Relaxed structures from a DFT study of Mn substituting for Cu at the (211) twin boundary in θ-CuAl2

They can include metastable forms and reference structures, such as a clean host or a free molecule. Learned potentials proposed many of the starting structures, and made any amorphous part.

A slab (Al96Cu47Mn, net moment 2.4 μB), relaxed in r2SCAN with the first 24 atoms held:
144
Lattice="6.8402 -4.8015 0 1.689 9.603 0 0 0 39.64" pbc="T T F"
Cu 1.571 2.317 17.955
Cu 2.416 7.118 17.955
Al 5.417 0.649 18.338
Al 6.262 5.45 18.338
Al 0.703 0.057 18.611
Al 1.547 4.858 18.611
Al 2.96 -1.743 18.666
Al 3.805 3.059 18.666
Al 6.166 -2.003 18.966
Al 7.01 2.799 18.966
Cu 3.075 0.682 19.226
Cu 3.92 5.484 19.226
Cu 1.445 2.041 20.403
Cu 2.289 6.843 20.403
Al 4.431 -0.789 20.708
Al 5.276 4.013 20.708
Al 5.963 -3.666 20.989
Al 6.808 1.135 20.989
Al 1.511 -0.405 21.178
Al 2.356 4.396 21.178
Al 3.778 1.839 21.382
Al 4.623 6.64 21.382
Cu 6.763 -1.296 21.505
Cu 7.607 3.505 21.505
Cu 6.272 -1.974 6.478
Cu 7.117 2.828 6.478
Al 3.359 1.128 6.885
Al 4.205 5.929 6.886
Al 6.204 0.476 6.982
Al 7.048 5.277 6.982
Al 1.706 3.535 7.054
Al 2.552 8.336 7.053
Al 4.052 -1.524 7.246
Al 4.897 3.277 7.247
Cu 0.912 1.22 7.473
Cu 1.757 6.021 7.473
Cu 2.39 -0.257 8.721
Cu 3.234 4.543 8.721
Al 6.266 -2.082 8.969
Al 7.111 2.719 8.969
Al 4.765 0.569 9.301
Al 5.61 5.37 9.301
Al 2.396 2.203 9.425
Al 3.24 7.004 9.425
Al 0.068 0.075 9.655
Al 0.913 4.877 9.655
Cu 3.916 -1.746 9.848
Cu 4.76 3.055 9.848
Cu 5.396 -3.218 11.072
Cu 6.24 1.584 11.072
Al 2.409 -0.237 11.269
Al 3.253 4.564 11.27
Al 0.891 2.426 11.592
Al 1.736 7.228 11.591
Al 5.387 -0.746 11.685
Al 6.231 4.055 11.686
Al 3.903 1.905 11.993
Al 4.747 6.707 11.992
Cu 0.053 0.096 12.218
Cu 0.898 4.898 12.217
Cu 2.397 3.427 13.383
Cu 3.241 8.229 13.383
Al 5.398 -3.161 13.616
Al 6.242 1.641 13.616
Al 3.895 -0.514 13.93
Al 4.74 4.287 13.931
Al 1.565 1.104 13.999
Al 2.41 5.906 13.999
Al 6.888 -1.027 14.344
Al 7.732 3.775 14.345
Cu 3.902 1.956 14.552
Cu 4.747 6.758 14.552
Cu 5.387 0.509 15.749
Cu 6.231 5.311 15.748
Al 2.401 3.474 15.912
Al 3.245 8.275 15.913
Al 6.879 -3.412 16.192
Al 7.723 1.39 16.192
Al 4.513 -1.815 16.405
Al 5.357 2.987 16.405
Al 3.059 0.781 16.673
Al 3.904 5.583 16.673
Cu 6.894 -0.93 16.895
Cu 7.738 3.872 16.896
Cu 5.307 0.254 22.74
Cu 6.153 5.054 22.741
Al 1.437 2.011 22.946
Al 2.283 6.814 22.946
Al 5.292 -2.232 23.384
Al 2.98 -0.617 23.353
Al 6.133 2.568 23.381
Al 3.828 4.182 23.352
Al 7.621 -0.132 23.684
Al 8.465 4.668 23.697
Cu 3.783 1.706 23.923
Cu 4.632 6.509 23.919
Cu 2.284 3.172 25.08
Cu 3.127 7.966 25.083
Al 5.284 0.162 25.291
Al 6.135 4.966 25.289
Al 6.792 -2.496 25.615
Al 7.623 2.32 25.604
Al 2.283 0.701 25.747
Al 3.132 5.508 25.742
Al 3.798 -1.967 26.025
Al 4.639 2.843 26.026
Cu 7.628 -0.156 26.227
Cu 8.479 4.638 26.254
Cu 5.284 -3.503 27.406
Cu 6.136 1.298 27.408
Al 2.282 3.114 27.629
Al 3.156 7.913 27.637
Al 3.801 0.435 27.95
Al 6.138 -1.17 28.028
Al 6.948 3.62 28.022
Al 4.638 5.247 27.958
Al 0.797 0.97 28.417
Al 1.635 5.78 28.369
Cu 3.812 -2.028 28.578
Cu 4.61 2.763 28.56
Cu 2.332 -0.573 29.795
Cu 3.143 4.271 29.771
Al 5.349 -3.561 29.989
Al 6.143 1.268 29.987
Al 0.79 3.36 30.214
Al 1.613 8.228 30.199
Al 3.149 1.772 30.341
Al 4.051 6.543 30.351
Al 4.686 -0.904 30.672
Al 5.461 3.893 30.669
Cu 1.627 5.758 30.913
Mn 0.822 0.889 31.002
Cu 6.138 -2.367 32.179
Cu 6.977 2.425 32.196
Al 2.51 -0.285 32.426
Al 3.262 4.489 32.411
Al 7.003 -0.062 32.632
Al 7.746 4.753 32.585
Al 4.615 1.717 32.688
Al 1.746 2.355 32.739
Al 5.399 6.554 32.723
Al 2.593 7.189 32.722
Cu 4.712 -0.722 33.175
Cu 5.496 4.085 33.159

A slab (Al96Cu47Mn, net moment 3.1 μB), relaxed in r2SCAN with the first 24 atoms held:
144
Lattice="6.8402 -4.8015 0 1.689 9.603 0 0 0 39.64" pbc="T T F"
Cu 1.571 2.317 17.955
Cu 2.416 7.118 17.955
Al 5.417 0.649 18.338
Al 6.262 5.45 18.338
Al 0.703 0.057 18.611
Al 1.547 4.858 18.611
Al 2.96 -1.743 18.666
Al 3.805 3.059 18.666
Al 6.166 -2.003 18.966
Al 7.01 2.799 18.966
Cu 3.075 0.682 19.226
Cu 3.92 5.484 19.226
Cu 1.445 2.041 20.403
Cu 2.289 6.843 20.403
Al 4.431 -0.789 20.708
Al 5.276 4.013 20.708
Al 5.963 -3.666 20.989
Al 6.808 1.135 20.989
Al 1.511 -0.405 21.178
Al 2.356 4.396 21.178
Al 3.778 1.839 21.382
Al 4.623 6.64 21.382
Cu 6.763 -1.296 21.505
Cu 7.607 3.505 21.505
Cu 6.221 -1.968 6.429
Cu 7.183 2.825 6.484
Al 3.433 1.122 6.858
Al 6.979 5.276 6.924
Al 4.183 5.849 6.868
Al 6.192 0.475 6.977
Al 1.68 3.52 7.018
Al 2.693 8.208 6.963
Al 4.021 -1.595 7.285
Mn 0.924 1.129 7.3
Al 4.968 3.271 7.269
Cu 1.748 5.975 7.486
Cu 2.418 -0.285 8.722
Cu 3.231 4.496 8.721
Al 6.292 -2.146 8.933
Al 7.137 2.698 8.988
Al 4.789 0.53 9.313
Al 5.608 5.344 9.306
Al 2.363 2.166 9.37
Al 3.255 6.967 9.419
Al 0.089 0.062 9.623
Al 0.898 4.839 9.662
Cu 3.933 -1.773 9.866
Cu 4.755 3.019 9.851
Cu 5.405 -3.242 11.069
Cu 6.244 1.565 11.081
Al 2.418 -0.263 11.271
Al 3.257 4.544 11.262
Al 0.903 2.414 11.586
Al 1.744 7.222 11.581
Al 5.409 -0.776 11.698
Al 6.244 4.033 11.685
Al 3.9 1.885 11.989
Al 4.757 6.682 12.002
Cu 0.064 0.085 12.212
Cu 0.907 4.892 12.224
Cu 2.404 3.418 13.378
Cu 3.248 8.214 13.382
Al 5.407 -3.169 13.612
Al 6.246 1.638 13.619
Al 3.897 -0.521 13.926
Al 4.745 4.279 13.929
Al 1.566 1.096 13.999
Al 2.414 5.895 14.005
Al 6.892 -1.031 14.344
Al 7.739 3.772 14.342
Cu 3.903 1.95 14.553
Cu 4.753 6.75 14.556
Cu 5.386 0.506 15.746
Cu 6.235 5.306 15.748
Al 2.402 3.47 15.91
Al 3.249 8.271 15.912
Al 6.882 -3.414 16.191
Al 7.722 1.388 16.193
Al 4.514 -1.819 16.408
Al 5.358 2.983 16.405
Al 3.058 0.78 16.673
Al 3.904 5.58 16.672
Cu 6.893 -0.932 16.894
Cu 7.74 3.87 16.895
Cu 5.306 0.254 22.738
Cu 6.151 5.056 22.738
Al 1.436 2.011 22.946
Al 2.281 6.813 22.946
Al 5.288 -2.232 23.384
Al 2.982 -0.616 23.352
Al 6.133 2.57 23.385
Al 3.827 4.186 23.353
Al 7.615 -0.129 23.689
Al 8.459 4.671 23.689
Cu 3.783 1.711 23.921
Cu 4.628 6.513 23.921
Cu 2.274 3.174 25.08
Cu 3.119 7.976 25.08
Al 5.28 0.173 25.291
Al 6.125 4.974 25.291
Al 6.777 -2.479 25.614
Al 7.621 2.322 25.614
Al 2.28 0.709 25.734
Al 3.124 5.51 25.734
Al 3.784 -1.952 26.026
Al 4.628 2.849 26.025
Cu 7.62 -0.154 26.241
Cu 8.464 4.648 26.241
Cu 5.28 -3.489 27.416
Cu 6.124 1.312 27.416
Al 2.283 3.128 27.644
Al 3.127 7.929 27.644
Al 6.115 -1.158 28.041
Al 3.774 0.471 27.961
Al 6.959 3.643 28.041
Al 4.619 5.273 27.961
Al 0.789 0.983 28.367
Al 1.634 5.785 28.367
Cu 3.778 -2 28.565
Cu 4.622 2.802 28.565
Cu 2.296 -0.525 29.793
Cu 3.14 4.276 29.792
Al 5.292 -3.508 29.981
Al 6.136 1.293 29.981
Al 0.777 3.425 30.212
Al 1.621 8.226 30.212
Al 3.147 1.79 30.335
Al 3.991 6.591 30.336
Al 4.648 -0.864 30.667
Al 5.492 3.937 30.667
Cu 0.771 0.963 30.917
Cu 1.616 5.765 30.917
Cu 6.135 -2.361 32.166
Cu 6.979 2.441 32.166
Al 2.433 -0.303 32.393
Al 3.277 4.499 32.394
Al 6.933 -0.046 32.589
Al 7.777 4.756 32.589
Al 4.587 1.697 32.652
Al 5.431 6.499 32.652
Al 1.741 2.348 32.754
Al 2.585 7.149 32.754
Cu 4.656 -0.751 33.156
Cu 5.5 4.051 33.156
